Relaxed structures from a DFT study of the aqueous cleavage of the Si-O bond of Si(CH3)2(OH)-OSiH3 (a cluster model of a low-k organosilicate) by acid hydrolysis with H3O⁺; 3 further explicit waters

They can include metastable forms and fragments. Learned potentials proposed many of the starting structures.

The reactants' complex (2 C, 19 H, 6 O and 2 Si atoms, charge +1, singlet), relaxed in B3LYP-D4 in a continuum of water:
29
pbc="F F F"
C 0.07 2.13 2.264
Si -0.126 1.199 0.678
C -0.921 2.136 -0.705
O 1.379 0.661 0.213
O -1.066 -0.157 0.969
Si -1.48 -1.101 2.268
O 1.701 0.378 -2.538
O -1.731 -1.398 -1.468
O 1.679 -2.08 0.394
O 0.698 -1.984 -1.965
H 0.592 1.521 3.02
H 0.659 3.047 2.101
H -0.912 2.42 2.672
H -0.322 3.023 -0.965
H -1.015 1.506 -1.604
H -1.929 2.472 -0.414
H 1.558 0.628 -0.754
H -2.529 -0.423 3.066
H -0.295 -1.349 3.123
H -2 -2.379 1.733
H 1.146 0.972 -3.069
H 2.583 0.41 -2.945
H -1.634 -0.954 -0.596
H -2.306 -2.163 -1.311
H -0.307 -1.801 -1.801
H 2.6 -2.379 0.451
H 1.703 -1.101 0.514
H 1.12 -2.12 -1.032
H 1.086 -1.114 -2.298

The products' complex (2 C, 19 H, 6 O and 2 Si atoms, charge +1, singlet), relaxed in B3LYP-D4 in a continuum of water:
29
pbc="F F F"
C -1.669 -2.316 0.154
Si -1.603 -0.481 -0.037
C -3.151 0.36 -0.592
O -1.194 0.233 1.438
O 2.128 -0.744 -0.284
Si 2.738 -2.285 -0.361
O 2.635 1.364 1.314
O 0.338 2.367 1.197
O -0.358 -0.146 -1.1
O -0.017 2.607 -1.4
H -1.906 -2.794 -0.81
H -2.444 -2.603 0.882
H -0.701 -2.709 0.503
H -3 1.45 -0.65
H -3.975 0.163 0.112
H -3.452 0.001 -1.589
H -0.742 -0.323 2.094
H 2.724 -2.788 -1.757
H 1.952 -3.213 0.491
H 4.128 -2.199 0.138
H 1.312 1.975 1.289
H 0.74 2.925 -1.918
H 2.869 1.066 2.208
H -0.288 1.591 1.367
H 0.218 2.59 0.219
H 1.208 -0.559 -0.616
H -0.247 0.798 -1.359
H 2.534 0.539 0.769
H -0.778 3.132 -1.701

An intermediate (2 C, 19 H, 6 O and 2 Si atoms, charge +1, singlet), relaxed in B3LYP-D4 in a continuum of water:
29
pbc="F F F"
C 1.68 -1.419 1.094
Si 0.531 -0.423 0.03
C -0.953 -1.204 -0.772
O 0.796 1.217 -0.214
O -0.507 0.191 1.546
Si -0.526 1.766 2.177
O 1.679 -0.703 -1.571
O -0.736 2.329 -2.293
O -1.757 -1.653 2.809
O 0.608 0.38 -3.677
H 1.112 -1.952 1.872
H 2.389 -0.745 1.603
H 2.261 -2.155 0.518
H -1.513 -0.439 -1.334
H -0.663 -1.998 -1.476
H -1.632 -1.63 -0.019
H 1.631 1.471 -0.634
H -1.182 2.687 1.23
H -1.335 1.645 3.411
H 0.845 2.196 2.509
H 1.31 -0.307 -2.434
H 1.934 -1.621 -1.763
H -1.022 -0.53 2.063
H -1.684 2.153 -2.19
H -0.329 2.032 -1.45
H -2.722 -1.546 2.773
H -1.54 -1.665 3.756
H 0.08 1.124 -3.29
H 1.245 0.798 -4.277
